Relaxed structures from a DFT study of the reaction GeH4(g) + Cl* → H* + GeH3Cl(g) (exchange with a surface group; the two bonds swap partners) at a surface Si atom on Cl-covered Si(001)-2×1, strained by −1.5% in its plane

They can include metastable forms and reference structures, such as a clean host or a free molecule. Learned potentials proposed many of the starting structures, and made any amorphous part.

A slab (Cl16H32Si112), relaxed in r2SCAN+rVV10 with the first 64 atoms held:
160
Lattice="15.1441 0 0 0 15.1441 0 0 0 27.5" pbc="T T F"
H 1.893 0.771 6
H 5.679 0.771 6
H 9.465 0.771 6
H 13.251 0.771 6
H 1.893 3.015 6
H 5.679 3.015 6
H 9.465 3.015 6
H 13.251 3.015 6
H 1.893 4.557 6
H 5.679 4.557 6
H 9.465 4.557 6
H 13.251 4.557 6
H 1.893 6.801 6
H 5.679 6.801 6
H 9.465 6.801 6
H 13.251 6.801 6
H 1.893 8.343 6
H 5.679 8.343 6
H 9.465 8.343 6
H 13.251 8.343 6
H 1.893 10.587 6
H 5.679 10.587 6
H 9.465 10.587 6
H 13.251 10.587 6
H 1.893 12.129 6
H 5.679 12.129 6
H 9.465 12.129 6
H 13.251 12.129 6
H 1.893 14.373 6
H 5.679 14.373 6
H 9.465 14.373 6
H 13.251 14.373 6
Si 1.893 1.893 6.98
Si 5.679 1.893 6.98
Si 9.465 1.893 6.98
Si 13.251 1.893 6.98
Si 1.893 5.679 6.98
Si 5.679 5.679 6.98
Si 9.465 5.679 6.98
Si 13.251 5.679 6.98
Si 1.893 9.465 6.98
Si 5.679 9.465 6.98
Si 9.465 9.465 6.98
Si 13.251 9.465 6.98
Si 1.893 13.251 6.98
Si 5.679 13.251 6.98
Si 9.465 13.251 6.98
Si 13.251 13.251 6.98
Si 0 1.893 8.354
Si 3.786 1.893 8.354
Si 7.572 1.893 8.354
Si 11.358 1.893 8.354
Si 0 5.679 8.354
Si 3.786 5.679 8.354
Si 7.572 5.679 8.354
Si 11.358 5.679 8.354
Si 0 9.465 8.354
Si 3.786 9.465 8.354
Si 7.572 9.465 8.354
Si 11.358 9.465 8.354
Si 0 13.251 8.354
Si 3.786 13.251 8.354
Si 7.572 13.251 8.354
Si 11.358 13.251 8.354
Si 3.815 0 9.726
Si 7.543 0 9.726
Si 11.388 0 9.726
Si 15.115 0 9.726
Si 3.815 3.786 9.726
Si 7.543 3.786 9.726
Si 11.388 3.786 9.726
Si 15.115 3.786 9.726
Si 3.816 7.572 9.726
Si 7.543 7.572 9.726
Si 11.388 7.572 9.726
Si 15.115 7.572 9.726
Si 3.815 11.358 9.726
Si 7.543 11.358 9.726
Si 11.388 11.358 9.726
Si 15.115 11.358 9.726
Si 1.893 0 11.027
Si 9.465 0 11.027
Si 1.893 3.786 11.027
Si 9.465 3.786 11.027
Si 1.893 7.572 11.027
Si 9.465 7.572 11.027
Si 1.893 11.358 11.028
Si 9.465 11.358 11.027
Si 5.679 0 11.169
Si 13.251 0 11.17
Si 5.679 3.786 11.169
Si 13.251 3.786 11.169
Si 5.679 7.572 11.169
Si 13.251 7.572 11.169
Si 5.679 11.358 11.169
Si 13.251 11.358 11.17
Si 1.893 1.893 12.369
Si 9.465 1.893 12.369
Si 1.893 5.679 12.368
Si 9.465 5.679 12.369
Si 1.893 9.465 12.369
Si 9.466 9.465 12.369
Si 1.893 13.251 12.369
Si 9.465 13.251 12.369
Si 5.679 1.893 12.577
Si 13.251 1.893 12.577
Si 5.679 5.679 12.577
Si 13.251 5.679 12.577
Si 5.68 9.465 12.577
Si 13.251 9.465 12.578
Si 5.679 13.251 12.577
Si 13.251 13.251 12.578
Si 0.082 1.893 13.854
Si 3.705 1.893 13.854
Si 7.654 1.893 13.854
Si 11.277 1.893 13.853
Si 0.082 5.679 13.853
Si 3.704 5.679 13.853
Si 7.654 5.679 13.854
Si 11.276 5.679 13.853
Si 0.082 9.465 13.854
Si 3.705 9.466 13.853
Si 7.654 9.465 13.853
Si 11.277 9.465 13.854
Si 0.082 13.251 13.854
Si 3.704 13.252 13.853
Si 7.654 13.251 13.853
Si 11.277 13.251 13.854
Si 0.69 0 15.087
Si 3.097 0 15.087
Si 8.261 0 15.087
Si 10.669 0 15.088
Si 0.689 3.786 15.087
Si 3.097 3.786 15.087
Si 8.261 3.786 15.088
Si 10.669 3.786 15.087
Si 0.689 7.572 15.088
Si 3.097 7.572 15.087
Si 8.261 7.572 15.088
Si 10.669 7.572 15.088
Si 0.689 11.358 15.088
Si 3.097 11.359 15.087
Si 8.261 11.358 15.087
Si 10.669 11.358 15.087
Cl 3.807 0.002 17.018
Cl 11.378 0.002 17.019
Cl 15.123 0 17.017
Cl 3.806 3.786 17.018
Cl 7.552 3.786 17.019
Cl 11.379 3.787 17.017
Cl 15.123 3.786 17.017
Cl 3.807 7.574 17.017
Cl 7.552 7.571 17.018
Cl 11.378 7.573 17.018
Cl 15.124 7.572 17.018
Cl 3.807 11.358 17.017
Cl 7.551 11.358 17.017
Cl 11.378 11.359 17.018
Cl 15.125 11.357 17.019
Cl 7.553 15.142 17.018

A slab (Cl16GeH36Si112), relaxed in r2SCAN+rVV10 with the first 64 atoms held:
165
Lattice="15.1441 0 0 0 15.1441 0 0 0 27.5" pbc="T T F"
H 1.893 0.771 6
H 5.679 0.771 6
H 9.465 0.771 6
H 13.251 0.771 6
H 1.893 3.015 6
H 5.679 3.015 6
H 9.465 3.015 6
H 13.251 3.015 6
H 1.893 4.557 6
H 5.679 4.557 6
H 9.465 4.557 6
H 13.251 4.557 6
H 1.893 6.801 6
H 5.679 6.801 6
H 9.465 6.801 6
H 13.251 6.801 6
H 1.893 8.343 6
H 5.679 8.343 6
H 9.465 8.343 6
H 13.251 8.343 6
H 1.893 10.587 6
H 5.679 10.587 6
H 9.465 10.587 6
H 13.251 10.587 6
H 1.893 12.129 6
H 5.679 12.129 6
H 9.465 12.129 6
H 13.251 12.129 6
H 1.893 14.373 6
H 5.679 14.373 6
H 9.465 14.373 6
H 13.251 14.373 6
Si 1.893 1.893 6.98
Si 5.679 1.893 6.98
Si 9.465 1.893 6.98
Si 13.251 1.893 6.98
Si 1.893 5.679 6.98
Si 5.679 5.679 6.98
Si 9.465 5.679 6.98
Si 13.251 5.679 6.98
Si 1.893 9.465 6.98
Si 5.679 9.465 6.98
Si 9.465 9.465 6.98
Si 13.251 9.465 6.98
Si 1.893 13.251 6.98
Si 5.679 13.251 6.98
Si 9.465 13.251 6.98
Si 13.251 13.251 6.98
Si 0 1.893 8.354
Si 3.786 1.893 8.354
Si 7.572 1.893 8.354
Si 11.358 1.893 8.354
Si 0 5.679 8.354
Si 3.786 5.679 8.354
Si 7.572 5.679 8.354
Si 11.358 5.679 8.354
Si 0 9.465 8.354
Si 3.786 9.465 8.354
Si 7.572 9.465 8.354
Si 11.358 9.465 8.354
Si 0 13.251 8.354
Si 3.786 13.251 8.354
Si 7.572 13.251 8.354
Si 11.358 13.251 8.354
Si 3.815 0 9.726
Si 7.543 0 9.726
Si 11.388 0 9.726
Si 15.115 0 9.726
Si 3.815 3.786 9.726
Si 7.543 3.786 9.726
Si 11.388 3.786 9.726
Si 15.115 3.786 9.726
Si 3.815 7.572 9.726
Si 7.543 7.572 9.726
Si 11.388 7.572 9.726
Si 15.115 7.572 9.726
Si 3.815 11.358 9.726
Si 7.543 11.358 9.726
Si 11.388 11.358 9.726
Si 15.115 11.358 9.726
Si 1.893 0 11.027
Si 9.465 0.001 11.027
Si 1.893 3.787 11.028
Si 9.465 3.786 11.027
Si 1.893 7.572 11.027
Si 9.465 7.572 11.027
Si 1.893 11.359 11.028
Si 9.465 11.358 11.027
Si 5.679 0 11.169
Si 13.251 0 11.169
Si 5.679 3.786 11.169
Si 13.251 3.786 11.17
Si 5.679 7.572 11.169
Si 13.251 7.572 11.17
Si 5.679 11.358 11.169
Si 13.251 11.358 11.17
Si 1.893 1.893 12.368
Si 9.465 1.893 12.369
Si 1.893 5.68 12.369
Si 9.466 5.679 12.368
Si 1.893 9.465 12.369
Si 9.465 9.465 12.368
Si 1.893 13.252 12.369
Si 9.465 13.252 12.368
Si 5.679 1.893 12.577
Si 13.251 1.893 12.577
Si 5.678 5.679 12.576
Si 13.25 5.679 12.578
Si 5.678 9.465 12.577
Si 13.251 9.465 12.578
Si 5.679 13.251 12.577
Si 13.251 13.251 12.577
Si 0.082 1.893 13.853
Si 3.704 1.893 13.854
Si 7.653 1.893 13.854
Si 11.276 1.893 13.854
Si 0.081 5.679 13.854
Si 3.704 5.679 13.854
Si 7.653 5.678 13.851
Si 11.276 5.68 13.854
Si 0.081 9.465 13.853
Si 3.704 9.465 13.854
Si 7.653 9.466 13.851
Si 11.276 9.465 13.855
Si 0.082 13.251 13.854
Si 3.705 13.251 13.854
Si 7.654 13.252 13.852
Si 11.276 13.252 13.853
Si 0.689 0 15.087
Si 3.097 0 15.088
Si 8.261 0 15.087
Si 10.669 0 15.087
Si 0.688 3.786 15.087
Si 3.096 3.786 15.088
Si 8.26 3.786 15.087
Si 10.668 3.786 15.088
Si 0.688 7.572 15.087
Si 3.096 7.572 15.088
Si 8.259 7.572 15.083
Si 10.667 7.572 15.089
Si 0.689 11.358 15.088
Si 3.097 11.358 15.088
Si 8.261 11.359 15.085
Si 10.669 11.359 15.087
Cl 3.806 0.002 17.018
Cl 11.378 0 17.018
Cl 15.123 0 17.018
Cl 3.806 3.786 17.018
Cl 7.552 3.789 17.018
Cl 11.376 3.787 17.019
Cl 15.122 3.785 17.017
Cl 3.805 7.575 17.019
Cl 7.539 7.566 17.011
Cl 11.368 7.571 17.022
Cl 15.12 7.572 17.017
Cl 3.807 11.358 17.019
Cl 7.549 11.355 17.015
Cl 11.38 11.362 17.016
Cl 15.124 11.357 17.018
Cl 7.552 15.142 17.018
H 9.677 9.569 19.126
H 7.296 9.521 19.826
Ge 8.707 9.085 20.19
H 8.759 7.567 20.272
H 9.084 9.679 21.538

A slab (Cl15H33Si112), relaxed in r2SCAN+rVV10 with the first 64 atoms held:
160
Lattice="15.1441 0 0 0 15.1441 0 0 0 27.5" pbc="T T F"
H 1.893 0.771 6
H 5.679 0.771 6
H 9.465 0.771 6
H 13.251 0.771 6
H 1.893 3.015 6
H 5.679 3.015 6
H 9.465 3.015 6
H 13.251 3.015 6
H 1.893 4.557 6
H 5.679 4.557 6
H 9.465 4.557 6
H 13.251 4.557 6
H 1.893 6.801 6
H 5.679 6.801 6
H 9.465 6.801 6
H 13.251 6.801 6
H 1.893 8.343 6
H 5.679 8.343 6
H 9.465 8.343 6
H 13.251 8.343 6
H 1.893 10.587 6
H 5.679 10.587 6
H 9.465 10.587 6
H 13.251 10.587 6
H 1.893 12.129 6
H 5.679 12.129 6
H 9.465 12.129 6
H 13.251 12.129 6
H 1.893 14.373 6
H 5.679 14.373 6
H 9.465 14.373 6
H 13.251 14.373 6
Si 1.893 1.893 6.98
Si 5.679 1.893 6.98
Si 9.465 1.893 6.98
Si 13.251 1.893 6.98
Si 1.893 5.679 6.98
Si 5.679 5.679 6.98
Si 9.465 5.679 6.98
Si 13.251 5.679 6.98
Si 1.893 9.465 6.98
Si 5.679 9.465 6.98
Si 9.465 9.465 6.98
Si 13.251 9.465 6.98
Si 1.893 13.251 6.98
Si 5.679 13.251 6.98
Si 9.465 13.251 6.98
Si 13.251 13.251 6.98
Si 0 1.893 8.354
Si 3.786 1.893 8.354
Si 7.572 1.893 8.354
Si 11.358 1.893 8.354
Si 0 5.679 8.354
Si 3.786 5.679 8.354
Si 7.572 5.679 8.354
Si 11.358 5.679 8.354
Si 0 9.465 8.354
Si 3.786 9.465 8.354
Si 7.572 9.465 8.354
Si 11.358 9.465 8.354
Si 0 13.251 8.354
Si 3.786 13.251 8.354
Si 7.572 13.251 8.354
Si 11.358 13.251 8.354
Si 3.815 0 9.726
Si 7.542 0 9.726
Si 11.384 0 9.728
Si 15.114 0 9.726
Si 3.816 3.786 9.726
Si 7.544 3.785 9.725
Si 11.388 3.786 9.726
Si 15.114 3.787 9.727
Si 3.815 7.572 9.725
Si 7.544 7.572 9.725
Si 11.39 7.572 9.724
Si 15.114 7.572 9.726
Si 3.816 11.358 9.726
Si 7.543 11.359 9.725
Si 11.389 11.359 9.726
Si 15.113 11.358 9.726
Si 1.892 0 11.027
Si 9.461 0 11.032
Si 1.893 3.786 11.027
Si 9.466 3.785 11.026
Si 1.893 7.572 11.026
Si 9.468 7.572 11.023
Si 1.892 11.359 11.026
Si 9.466 11.36 11.026
Si 5.679 0 11.171
Si 13.25 0 11.169
Si 5.681 3.785 11.169
Si 13.25 3.789 11.173
Si 5.679 7.572 11.166
Si 13.251 7.572 11.171
Si 5.681 11.359 11.169
Si 13.25 11.356 11.173
Si 1.892 1.893 12.368
Si 9.46 1.895 12.373
Si 1.892 5.679 12.367
Si 9.466 5.679 12.362
Si 1.891 9.465 12.366
Si 9.466 9.466 12.361
Si 9.46 13.25 12.373
Si 1.892 13.251 12.368
Si 5.679 1.893 12.578
Si 13.25 1.894 12.577
Si 5.685 5.679 12.574
Si 13.249 5.683 12.584
Si 5.685 9.465 12.574
Si 13.25 9.461 12.583
Si 5.679 13.251 12.578
Si 13.249 13.251 12.577
Si 3.708 5.676 13.845
Si 7.66 5.691 13.848
Si 3.708 9.468 13.843
Si 7.661 9.452 13.847
Si 0.08 1.893 13.852
Si 3.704 1.893 13.853
Si 7.65 1.894 13.863
Si 11.275 1.895 13.853
Si 0.084 5.682 13.857
Si 11.269 5.685 13.856
Si 0.084 9.462 13.857
Si 11.269 9.461 13.855
Si 7.65 13.248 13.863
Si 0.081 13.251 13.853
Si 3.703 13.252 13.852
Si 11.275 13.251 13.854
Si 0.688 0 15.087
Si 3.095 0 15.086
Si 8.262 -0.001 15.092
Si 10.67 0.002 15.088
Si 0.689 3.785 15.086
Si 3.097 3.788 15.085
Si 8.259 3.798 15.081
Si 10.667 3.788 15.085
Si 0.704 7.572 15.095
Si 3.116 7.573 15.077
Si 8.241 7.572 15.113
Si 10.644 7.573 15.096
Si 8.258 11.344 15.082
Si 0.691 11.358 15.086
Si 3.099 11.356 15.083
Si 10.667 11.357 15.085
H 7.703 7.569 16.499
Cl 3.806 0 17.017
Cl 11.382 0.004 17.017
Cl 15.123 0.001 17.018
Cl 3.804 3.789 17.017
Cl 11.376 3.788 17.017
Cl 15.127 3.782 17.019
Cl 7.553 3.858 17.015
Cl 0.007 7.571 17.03
Cl 3.884 7.577 16.989
Cl 11.4 7.574 17.013
Cl 3.812 11.348 17.013
Cl 7.551 11.274 17.016
Cl 11.375 11.359 17.017
Cl 15.13 11.36 17.019
Cl 7.557 15.142 17.025
